Relaxed structures from a DFT study of Ti on Mo's site at the 1/2⟨111⟩ screw dislocation in Mo (Im-3m)

They can include metastable forms and reference structures, such as a clean host or a free molecule. Learned potentials proposed many of the starting structures, and made any amorphous part.

The defect in the dipole's cell (Mo692Ti), relaxed in PBEsol with the first 510 atoms held:
693
Lattice="26.8772 -24.396 1.3538 26.8772 24.396 -1.3538 0 0 8.1315" pbc="T T T"
Mo 27.551 21.079 -1.038
Mo 14.741 12.197 -0.55
Mo 18.612 9.994 -0.378
Mo 18.611 14.401 -0.379
Mo 18.619 5.584 -0.28
Mo 22.465 7.778 -0.258
Mo 26.304 9.98 -0.275
Mo 22.466 12.197 -0.3
Mo 26.304 14.414 -0.275
Mo 22.464 16.616 -0.258
Mo 30.125 16.645 -0.294
Mo 30.104 3.303 -0.164
Mo 26.291 5.543 -0.197
Mo 26.291 18.851 -0.195
Mo 30.104 21.093 -0.162
Mo 18.591 1.157 -0.052
Mo 9.552 3.385 -0.087
Mo 22.445 3.35 -0.132
Mo 26.25 1.105 -0.048
Mo 26.25 23.29 -0.046
Mo 9.573 7.785 0.066
Mo 33.864 -3.379 0.217
Mo 18.54 -3.298 0.217
Mo 37.721 -1.165 0.218
Mo 14.756 -1.093 0.219
Mo 46.767 -3.369 0.291
Mo 13.46 5.582 0.335
Mo 13.452 9.99 0.295
Mo 42.921 -1.168 0.367
Mo 4.481 -1.073 0.375
Mo 50.574 -1.123 0.409
Mo 46.715 1.072 0.525
Mo 8.275 1.167 0.533
Mo 17.328 7.789 0.514
Mo 17.321 12.197 0.467
Mo 37.745 -9.991 0.606
Mo 37.737 -5.582 0.565
Mo 4.43 3.369 0.609
Mo 21.183 9.991 0.593
Mo 25.027 12.197 0.622
Mo 21.183 14.403 0.593
Mo 28.854 14.42 0.602
Mo 13.476 1.164 0.683
Mo 17.332 3.379 0.684
Mo 28.844 5.531 0.683
Mo 21.181 5.573 0.682
Mo 25.023 7.767 0.661
Mo 25.022 16.627 0.661
Mo 21.18 18.821 0.681
Mo 28.843 18.864 0.685
Mo 41.624 -7.786 0.834
Mo 10.882 -3.336 0.824
Mo 28.804 1.088 0.845
Mo 24.998 3.333 0.777
Mo 8.274 5.585 0.841
Mo 24.997 21.062 0.779
Mo 24.946 -1.106 0.948
Mo 21.143 1.14 0.86
Mo 28.752 -3.35 1.032
Mo 41.644 -3.385 0.987
Mo 32.605 -1.158 0.952
Mo 17.288 -1.068 1.019
Mo 24.905 -18.852 1.096
Mo 45.495 -5.585 1.072
Mo 24.905 -5.544 1.097
Mo 21.092 -3.304 1.065
Mo 12.16 3.405 1.129
Mo 12.16 7.783 1.13
Mo 32.578 -18.811 1.182
Mo 28.732 -16.617 1.158
Mo 24.893 -14.415 1.175
Mo 28.731 -12.198 1.2
Mo 24.893 -9.98 1.175
Mo 21.071 -7.75 1.196
Mo 28.732 -7.779 1.159
Mo 32.578 -5.584 1.18
Mo 49.321 -3.351 1.222
Mo 7.031 -1.067 1.238
Mo 32.585 -14.402 1.279
Mo 32.585 -9.994 1.279
Mo 36.428 -3.385 1.264
Mo 45.468 -1.158 1.301
Mo 16.033 9.992 1.327
Mo 16.033 14.403 1.326
Mo 36.455 -12.198 1.45
Mo 36.449 -7.785 1.418
Mo 13.438 -3.337 1.432
Mo 3.176 1.141 1.397
Mo 49.269 1.088 1.41
Mo 16.046 5.584 1.418
Mo 19.9 7.787 1.502
Mo 23.747 9.985 1.53
Mo 19.897 12.197 1.456
Mo 27.58 12.197 1.513
Mo 23.747 14.409 1.53
Mo 19.899 16.607 1.502
Mo 31.394 18.871 1.538
Mo 40.328 -9.991 1.648
Mo 10.846 1.166 1.581
Mo 6.988 3.379 1.576
Mo 19.891 3.368 1.649
Mo 23.737 5.558 1.61
Mo 27.576 7.757 1.552
Mo 27.576 16.637 1.553
Mo 23.736 18.836 1.611
Mo 40.336 -5.583 1.687
Mo 31.358 1.073 1.729
Mo 16.045 1.166 1.726
Mo 27.551 3.316 1.671
Mo 27.551 21.079 1.672
Mo 27.5 -23.273 1.845
Mo 27.5 -1.123 1.845
Mo 23.697 1.122 1.766
Mo 23.645 -21.079 1.938
Mo 44.204 -7.79 1.866
Mo 23.645 -3.317 1.94
Mo 35.151 -1.167 1.885
Mo 19.838 -1.074 1.882
Mo 10.861 5.582 1.923
Mo 27.46 -18.837 2
Mo 27.46 -5.559 2.001
Mo 31.305 -3.369 1.962
Mo 44.208 -3.379 2.035
Mo 5.78 -3.297 2.04
Mo 40.35 -1.167 2.029
Mo 9.564 -1.092 2.039
Mo 23.621 -16.638 2.058
Mo 31.297 -16.608 2.109
Mo 27.449 -14.409 2.081
Mo 23.616 -12.198 2.098
Mo 27.449 -9.986 2.081
Mo 23.62 -7.758 2.059
Mo 31.297 -7.788 2.109
Mo 19.802 -5.525 2.075
Mo 15.989 -3.308 2.129
Mo 31.3 -12.198 2.155
Mo 35.15 -5.585 2.193
Mo 1.927 -1.089 2.201
Mo 48.02 -1.142 2.214
Mo 14.747 7.785 2.193
Mo 14.741 12.197 2.161
Mo 35.164 -14.403 2.285
Mo 35.163 -9.993 2.284
Mo 51.823 1.105 2.303
Mo 5.729 1.157 2.31
Mo 14.768 3.384 2.347
Mo 18.612 9.994 2.332
Mo 18.611 14.401 2.332
Mo 47.969 3.303 2.419
Mo 18.619 5.584 2.431
Mo 26.304 9.98 2.436
Mo 22.466 12.197 2.411
Mo 26.304 14.414 2.436
Mo 30.125 16.645 2.417
Mo 39.037 -12.198 2.483
Mo 39.036 -7.784 2.481
Mo 39.037 -3.406 2.482
Mo 12.159 -1.109 2.486
Mo 30.104 3.303 2.546
Mo 26.291 5.543 2.514
Mo 22.465 7.778 2.452
Mo 22.464 16.616 2.452
Mo 26.291 18.851 2.515
Mo 30.104 21.093 2.549
Mo 9.552 3.385 2.624
Mo 22.445 3.35 2.579
Mo 26.25 1.105 2.663
Mo 18.591 1.157 2.659
Mo 26.25 23.29 2.665
Mo 26.199 -21.062 2.832
Mo 42.922 -5.586 2.769
Mo 8.331 -3.307 2.838
Mo 26.198 -3.333 2.834
Mo 22.392 -1.089 2.766
Mo 30.053 -1.141 2.751
Mo 9.573 7.785 2.777
Mo 22.353 -18.865 2.926
Mo 30.016 -18.822 2.929
Mo 26.174 -16.628 2.949
Mo 26.174 -7.768 2.95
Mo 30.016 -5.574 2.929
Mo 22.352 -5.531 2.928
Mo 33.864 -3.379 2.928
Mo 18.54 -3.298 2.928
Mo 37.721 -1.165 2.929
Mo 14.756 -1.093 2.93
Mo 30.013 -14.404 3.018
Mo 26.17 -12.198 2.989
Mo 22.342 -9.975 3.01
Mo 30.013 -9.992 3.018
Mo 46.767 -3.369 3.001
Mo 13.46 5.582 3.046
Mo 13.452 9.99 3.005
Mo 33.869 -16.606 3.099
Mo 33.875 -12.198 3.144
Mo 33.869 -7.79 3.097
Mo 42.921 -1.168 3.078
Mo 4.481 -1.073 3.086
Mo 50.574 -1.123 3.12
Mo 46.715 1.072 3.236
Mo 8.275 1.167 3.243
Mo 17.328 7.789 3.224
Mo 17.321 12.197 3.178
Mo 37.745 -14.406 3.317
Mo 37.745 -9.991 3.316
Mo 37.737 -5.582 3.276
Mo 4.43 3.369 3.32
Mo 21.183 9.991 3.303
Mo 25.027 12.197 3.332
Mo 21.183 14.403 3.303
Mo 28.854 14.42 3.313
Mo 13.476 1.164 3.394
Mo 17.332 3.379 3.394
Mo 28.844 5.531 3.393
Mo 21.181 5.573 3.393
Mo 25.023 7.767 3.371
Mo 25.022 16.627 3.372
Mo 21.18 18.821 3.392
Mo 28.844 18.864 3.396
Mo 41.624 -7.786 3.545
Mo 10.882 -3.336 3.535
Mo 24.998 3.333 3.488
Mo 24.997 21.062 3.489
Mo 21.143 1.14 3.571
Mo 28.804 1.088 3.556
Mo 8.274 5.585 3.552
Mo 28.753 -21.045 3.743
Mo 28.752 -3.35 3.743
Mo 41.644 -3.385 3.697
Mo 32.605 -1.158 3.663
Mo 17.288 -1.068 3.73
Mo 24.946 -1.106 3.658
Mo 24.905 -18.852 3.806
Mo 45.495 -5.585 3.782
Mo 24.905 -5.544 3.808
Mo 21.092 -3.304 3.775
Mo 12.16 3.405 3.839
Mo 12.16 7.783 3.84
Mo 32.578 -18.811 3.893
Mo 28.732 -16.617 3.869
Mo 24.893 -14.415 3.885
Mo 28.731 -12.198 3.911
Mo 24.893 -9.98 3.886
Mo 21.071 -7.75 3.906
Mo 28.732 -7.779 3.869
Mo 32.578 -5.584 3.891
Mo 49.321 -3.351 3.932
Mo 7.031 -1.067 3.949
Mo 32.585 -14.402 3.989
Mo 32.585 -9.994 3.989
Mo 36.429 -3.385 3.975
Mo 45.468 -1.158 4.011
Mo 16.033 9.992 4.037
Mo 16.033 14.403 4.036
Mo 36.449 -7.785 4.129
Mo 13.438 -3.337 4.143
Mo 3.176 1.141 4.108
Mo 49.269 1.088 4.12
Mo 16.046 5.584 4.129
Mo 36.455 -12.198 4.161
Mo 19.9 7.787 4.213
Mo 23.747 9.985 4.24
Mo 19.897 12.197 4.166
Mo 27.58 12.197 4.223
Mo 23.747 14.409 4.24
Mo 19.899 16.607 4.212
Mo 31.394 18.871 4.248
Mo 10.846 1.166 4.292
Mo 6.988 3.379 4.286
Mo 23.737 5.558 4.321
Mo 27.576 7.757 4.262
Mo 27.576 16.637 4.264
Mo 23.736 18.836 4.321
Mo 40.328 -9.991 4.359
Mo 40.336 -5.583 4.398
Mo 31.358 1.073 4.439
Mo 16.045 1.166 4.437
Mo 27.551 3.316 4.381
Mo 19.891 3.368 4.359
Mo 27.551 21.079 4.383
Mo 23.697 1.122 4.476
Mo 27.5 -23.273 4.556
Mo 23.645 -21.079 4.649
Mo 44.204 -7.79 4.576
Mo 35.151 -1.167 4.596
Mo 19.838 -1.074 4.593
Mo 27.5 -1.123 4.556
Mo 10.861 5.582 4.634
Mo 27.46 -18.837 4.71
Mo 27.46 -5.559 4.711
Mo 31.305 -3.369 4.673
Mo 44.209 -3.379 4.746
Mo 23.645 -3.317 4.651
Mo 40.351 -1.167 4.739
Mo 9.564 -1.092 4.749
Mo 23.621 -16.638 4.768
Mo 31.297 -16.608 4.82
Mo 27.449 -14.409 4.792
Mo 23.616 -12.198 4.809
Mo 27.449 -9.986 4.792
Mo 23.62 -7.758 4.77
Mo 31.297 -7.788 4.819
Mo 19.802 -5.525 4.785
Mo 5.78 -3.298 4.751
Mo 15.989 -3.308 4.839
Mo 31.3 -12.198 4.865
Mo 35.15 -5.585 4.903
Mo 1.927 -1.089 4.911
Mo 48.02 -1.142 4.924
Mo 14.747 7.785 4.903
Mo 14.741 12.197 4.871
Mo 35.164 -14.403 4.996
Mo 35.163 -9.993 4.995
Mo 51.823 1.105 5.013
Mo 5.729 1.157 5.021
Mo 18.612 9.994 5.043
Mo 18.611 14.401 5.042
Mo 47.969 3.303 5.129
Mo 14.768 3.384 5.058
Mo 18.619 5.584 5.141
Mo 26.304 9.98 5.146
Mo 22.466 12.197 5.121
Mo 26.304 14.414 5.146
Mo 30.125 16.645 5.127
Mo 39.037 -12.198 5.193
Mo 39.036 -7.784 5.192
Mo 39.037 -3.406 5.193
Mo 12.159 -1.109 5.196
Mo 26.291 5.543 5.224
Mo 22.465 7.778 5.163
Mo 22.464 16.616 5.163
Mo 26.291 18.851 5.226
Mo 30.104 3.303 5.257
Mo 9.552 3.385 5.334
Mo 22.445 3.35 5.289
Mo 30.104 21.093 5.259
Mo 26.25 1.105 5.373
Mo 18.591 1.157 5.369
Mo 26.25 23.29 5.375
Mo 26.199 -21.062 5.543
Mo 42.922 -5.586 5.48
Mo 8.331 -3.307 5.549
Mo 26.198 -3.333 5.544
Mo 22.392 -1.089 5.476
Mo 30.053 -1.141 5.462
Mo 9.573 7.785 5.487
Mo 22.353 -18.865 5.636
Mo 30.016 -18.822 5.64
Mo 30.016 -5.574 5.639
Mo 22.352 -5.531 5.639
Mo 33.864 -3.379 5.638
Mo 18.54 -3.298 5.638
Mo 37.721 -1.164 5.639
Mo 14.756 -1.093 5.64
Mo 26.174 -16.628 5.66
Mo 30.013 -14.404 5.729
Mo 26.17 -12.198 5.7
Mo 22.342 -9.975 5.72
Mo 30.013 -9.992 5.729
Mo 26.174 -7.768 5.661
Mo 46.767 -3.369 5.712
Mo 13.452 9.99 5.716
Mo 33.869 -16.606 5.809
Mo 33.869 -7.79 5.808
Mo 42.921 -1.168 5.788
Mo 4.481 -1.073 5.796
Mo 50.574 -1.123 5.83
Mo 13.46 5.582 5.756
Mo 33.875 -12.198 5.854
Mo 46.715 1.072 5.946
Mo 17.328 7.789 5.935
Mo 17.321 12.197 5.888
Mo 37.745 -14.406 6.027
Mo 37.745 -9.991 6.027
Mo 37.737 -5.582 5.986
Mo 8.275 1.167 5.954
Mo 4.43 3.369 6.03
Mo 21.183 9.991 6.014
Mo 25.027 12.197 6.043
Mo 21.183 14.403 6.014
Mo 28.854 14.42 6.024
Mo 13.476 1.164 6.105
Mo 17.332 3.379 6.105
Mo 28.844 5.531 6.104
Mo 21.181 5.573 6.103
Mo 25.023 7.767 6.082
Mo 25.022 16.627 6.083
Mo 21.18 18.821 6.103
Mo 28.844 18.864 6.107
Mo 10.882 -3.336 6.245
Mo 24.998 3.333 6.198
Mo 24.997 21.062 6.2
Mo 41.624 -7.786 6.255
Mo 21.143 1.14 6.281
Mo 28.804 1.088 6.266
Mo 8.274 5.585 6.262
Mo 41.644 -3.385 6.408
Mo 32.605 -1.158 6.374
Mo 17.288 -1.068 6.44
Mo 24.946 -1.106 6.369
Mo 28.753 -21.045 6.454
Mo 24.905 -18.852 6.517
Mo 45.495 -5.585 6.493
Mo 24.905 -5.544 6.518
Mo 28.752 -3.35 6.453
Mo 21.092 -3.304 6.486
Mo 32.578 -18.811 6.603
Mo 28.732 -16.617 6.579
Mo 24.893 -14.415 6.596
Mo 28.731 -12.198 6.621
Mo 24.893 -9.98 6.596
Mo 21.071 -7.75 6.617
Mo 28.732 -7.779 6.58
Mo 32.578 -5.584 6.601
Mo 49.321 -3.351 6.643
Mo 12.16 3.405 6.55
Mo 12.16 7.783 6.551
Mo 32.585 -14.402 6.7
Mo 32.585 -9.994 6.7
Mo 36.428 -3.385 6.685
Mo 45.468 -1.158 6.722
Mo 7.031 -1.067 6.659
Mo 16.033 9.992 6.748
Mo 16.033 14.403 6.747
Mo 36.449 -7.785 6.839
Mo 3.176 1.141 6.819
Mo 49.269 1.088 6.83
Mo 16.046 5.584 6.839
Mo 36.455 -12.198 6.871
Mo 13.438 -3.337 6.854
Mo 19.9 7.787 6.924
Mo 19.897 12.197 6.877
Mo 27.58 12.197 6.934
Mo 19.899 16.607 6.923
Mo 10.846 1.166 7.003
Mo 6.988 3.379 6.997
Mo 23.737 5.558 7.032
Mo 27.576 7.757 6.973
Mo 23.747 9.985 6.951
Mo 23.747 14.409 6.951
Mo 27.576 16.637 6.974
Mo 23.736 18.836 7.032
Mo 31.394 18.871 6.959
Mo 40.328 -9.991 7.069
Mo 40.336 -5.583 7.108
Mo 31.358 1.073 7.149
Mo 16.045 1.166 7.148
Mo 27.551 3.316 7.092
Mo 19.891 3.368 7.07
Mo 23.697 1.122 7.187
Mo 27.5 -23.273 7.266
Mo 44.204 -7.79 7.287
Mo 35.152 -1.167 7.306
Mo 19.838 -1.074 7.304
Mo 27.5 -1.123 7.266
Mo 10.861 5.582 7.345
Mo 23.645 -21.079 7.359
Mo 27.46 -18.837 7.421
Mo 27.46 -5.559 7.421
Mo 31.305 -3.369 7.383
Mo 23.645 -3.317 7.361
Mo 40.351 -1.167 7.449
Mo 23.621 -16.638 7.479
Mo 31.297 -16.608 7.53
Mo 27.449 -14.409 7.502
Mo 23.616 -12.198 7.519
Mo 27.449 -9.986 7.502
Mo 23.62 -7.758 7.48
Mo 31.297 -7.788 7.529
Mo 19.802 -5.525 7.496
Mo 44.209 -3.379 7.457
Mo 5.78 -3.297 7.462
Mo 15.989 -3.308 7.55
Mo 9.564 -1.092 7.46
Mo 31.3 -12.198 7.575
Mo 35.15 -5.585 7.614
Mo 1.927 -1.089 7.622
Mo 48.02 -1.142 7.634
Mo 14.747 7.785 7.614
Mo 35.164 -14.403 7.705
Mo 35.163 -9.993 7.705
Mo 51.823 1.105 7.724
Mo 5.729 1.157 7.732
Mo 47.969 3.303 7.84
Mo 14.768 3.384 7.769
Mo 39.037 -12.198 7.903
Mo 39.036 -7.784 7.902
Mo 39.037 -3.406 7.904
Mo 12.159 -1.109 7.907
Mo 42.922 -5.586 8.191
Mo 22.392 -1.089 8.187
Mo 30.053 -1.141 8.172
Mo 26.199 -21.062 8.253
Mo 22.353 -18.865 8.346
Mo 30.016 -5.574 8.349
Mo 22.352 -5.531 8.349
Mo 8.33 -3.307 8.26
Mo 26.198 -3.333 8.254
Mo 30.016 -18.822 8.35
Mo 26.174 -16.628 8.37
Mo 30.013 -14.404 8.439
Mo 26.17 -12.198 8.41
Mo 22.342 -9.975 8.43
Mo 30.013 -9.992 8.439
Mo 26.174 -7.768 8.371
Mo 33.869 -16.606 8.519
Mo 33.869 -7.79 8.518
Mo 33.875 -12.198 8.564
Mo 37.745 -14.406 8.737
Mo 28.753 -21.045 9.164
Mo 37.758 12.203 -0.612
Mo 33.944 9.976 -0.441
Mo 33.945 14.418 -0.444
Mo 30.126 7.75 -0.295
Mo 30.128 12.197 -0.337
Mo 44.13 5.527 -0.096
Mo 40.315 3.335 0.077
Mo 40.303 7.777 0.148
Mo 40.304 12.19 0.162
Mo 36.496 9.981 0.348
Mo 36.493 14.409 0.345
Mo 36.494 5.549 0.404
Mo 14.707 -5.545 0.492
Mo 32.672 7.75 0.538
Mo 32.672 12.197 0.496
Mo 32.672 16.646 0.539
Mo 14.707 -9.981 0.555
Mo 28.855 9.975 0.602
Mo 10.887 -7.772 0.749
Mo 36.441 1.092 0.681
Mo 32.657 3.297 0.683
Mo 46.679 5.525 0.719
Mo 42.867 3.306 0.773
Mo 42.854 7.755 0.922
Mo 7.066 -5.527 0.996
Mo 39.038 1.109 1.125
Mo 39.039 5.552 1.13
Mo 39.035 9.986 1.145
Mo 21.071 -16.646 1.194
Mo 21.069 -12.198 1.237
Mo 17.245 -14.42 1.341
Mo 17.252 -9.977 1.345
Mo 17.253 -5.528 1.259
Mo 35.214 7.759 1.338
Mo 35.213 12.197 1.305
Mo 35.216 16.64 1.335
Mo 31.4 9.973 1.448
Mo 31.401 14.422 1.449
Mo 13.433 -7.77 1.507
Mo 35.207 3.306 1.482
Mo 31.395 5.525 1.536
Mo 41.633 1.09 1.571
Mo 45.418 3.296 1.57
Mo 9.613 -5.544 1.763
Mo 41.582 5.544 1.85
Mo 41.588 9.981 1.907
Mo 37.761 7.767 2.107
Mo 37.761 12.201 2.094
Mo 19.798 -14.423 2.162
Mo 19.796 -9.974 2.163
Mo 37.759 3.337 2.176
Mo 15.979 -12.196 2.309
Mo 15.98 -7.759 2.277
Mo 33.945 5.528 2.349
Mo 33.944 9.976 2.269
Mo 33.946 14.419 2.265
Mo 44.166 1.066 2.373
Mo 30.125 7.749 2.415
Mo 30.127 12.198 2.373
Mo 12.162 -9.984 2.484
Mo 12.16 -5.556 2.483
Mo 33.908 1.066 2.592
Mo 44.129 5.528 2.617
Mo 40.315 3.337 2.789
Mo 40.312 7.766 2.86
Mo 22.342 -14.42 3.008
Mo 18.524 -16.645 3.07
Mo 18.524 -12.199 3.114
Mo 18.526 -7.75 3.073
Mo 36.491 5.544 3.117
Mo 36.486 9.981 3.06
Mo 36.49 14.414 3.058
Mo 14.707 -5.543 3.202
Mo 32.673 7.751 3.25
Mo 32.673 12.196 3.208
Mo 32.671 16.647 3.25
Mo 14.707 -9.982 3.264
Mo 28.855 9.975 3.312
Mo 36.44 1.09 3.393
Mo 32.656 3.296 3.394
Mo 46.679 5.525 3.429
Mo 10.886 -7.771 3.457
Mo 42.867 3.306 3.483
Mo 42.86 7.758 3.629
Mo 7.066 -5.527 3.707
Mo 39.038 1.109 3.834
Mo 39.034 5.553 3.837
Mo 39.04 9.986 3.823
Mo 21.072 -16.646 3.905
Mo 21.07 -12.197 3.948
Mo 17.254 -5.528 3.97
Mo 35.219 7.756 4.045
Mo 35.218 12.2 4.012
Mo 35.217 16.638 4.045
Mo 17.253 -14.42 4.052
Mo 17.251 -9.978 4.057
Mo 13.436 -12.195 4.228
Mo 13.434 -7.772 4.219
Mo 35.207 3.306 4.192
Mo 31.395 5.525 4.246
Mo 31.398 9.973 4.159
Mo 31.401 14.421 4.159
Mo 41.633 1.091 4.283
Mo 45.417 3.297 4.281
Mo 9.613 -5.543 4.474
Mo 41.579 5.549 4.562
Mo 41.578 9.981 4.62
Mo 37.77 7.778 4.819
Mo 37.769 12.189 4.806
Mo 19.797 -14.423 4.872
Mo 19.796 -9.974 4.873
Mo 37.759 3.336 4.888
Mo 15.983 -12.199 5.016
Mo 15.981 -7.757 4.987
Mo 33.951 9.976 4.98
Mo 33.944 14.419 4.977
Mo 44.166 1.066 5.083
Mo 33.944 5.527 5.061
Mo 30.125 7.75 5.126
Mo 30.128 12.197 5.085
Mo 12.157 -9.984 5.191
Mo 12.161 -5.556 5.193
Mo 33.908 1.067 5.303
Mo 44.129 5.528 5.326
Mo 40.315 3.337 5.498
Mo 40.315 7.765 5.565
Mo 22.342 -14.42 5.719
Mo 18.525 -16.646 5.782
Mo 18.525 -12.198 5.826
Mo 18.525 -7.751 5.784
Mo 36.49 5.542 5.826
Mo 36.485 9.981 5.767
Mo 36.489 14.415 5.767
Mo 14.707 -5.545 5.914
Mo 32.674 12.196 5.916
Mo 14.703 -9.988 5.977
Mo 32.674 7.751 5.958
Mo 28.853 9.975 6.023
Mo 32.672 16.646 5.96
Mo 36.441 1.092 6.103
Mo 32.657 3.297 6.105
Mo 46.68 5.525 6.14
Mo 10.886 -7.77 6.17
Mo 42.865 3.309 6.194
Mo 42.857 7.757 6.342
Mo 7.066 -5.528 6.418
Mo 39.038 1.108 6.545
Mo 39.036 5.554 6.549
Ti 39.037 9.985 6.55
Mo 21.071 -16.645 6.615
Mo 21.069 -12.198 6.658
Mo 17.254 -5.527 6.68
Mo 35.216 12.198 6.724
Mo 17.253 -14.42 6.762
Mo 17.251 -9.978 6.767
Mo 35.217 7.758 6.757
Mo 35.218 16.636 6.756
Mo 13.438 -12.193 6.934
Mo 13.433 -7.772 6.928
Mo 35.209 3.309 6.903
Mo 31.402 9.973 6.869
Mo 31.401 14.422 6.87
Mo 41.633 1.091 6.993
Mo 45.417 3.297 6.991
Mo 31.395 5.525 6.957
Mo 9.613 -5.544 7.184
Mo 41.584 5.542 7.272
Mo 41.59 9.981 7.332
Mo 37.759 7.765 7.533
Mo 19.794 -14.423 7.583
Mo 19.796 -9.974 7.584
Mo 37.76 3.338 7.598
Mo 15.981 -12.198 7.729
Mo 15.979 -7.761 7.697
Mo 44.165 1.067 7.793
Mo 33.945 5.528 7.772
Mo 12.159 -9.986 7.904
Mo 12.16 -5.555 7.904
Mo 33.908 1.066 8.013
Mo 22.344 -14.42 8.429
Mo 18.523 -16.645 8.493
Mo 18.523 -12.199 8.537
Mo 18.525 -7.75 8.494
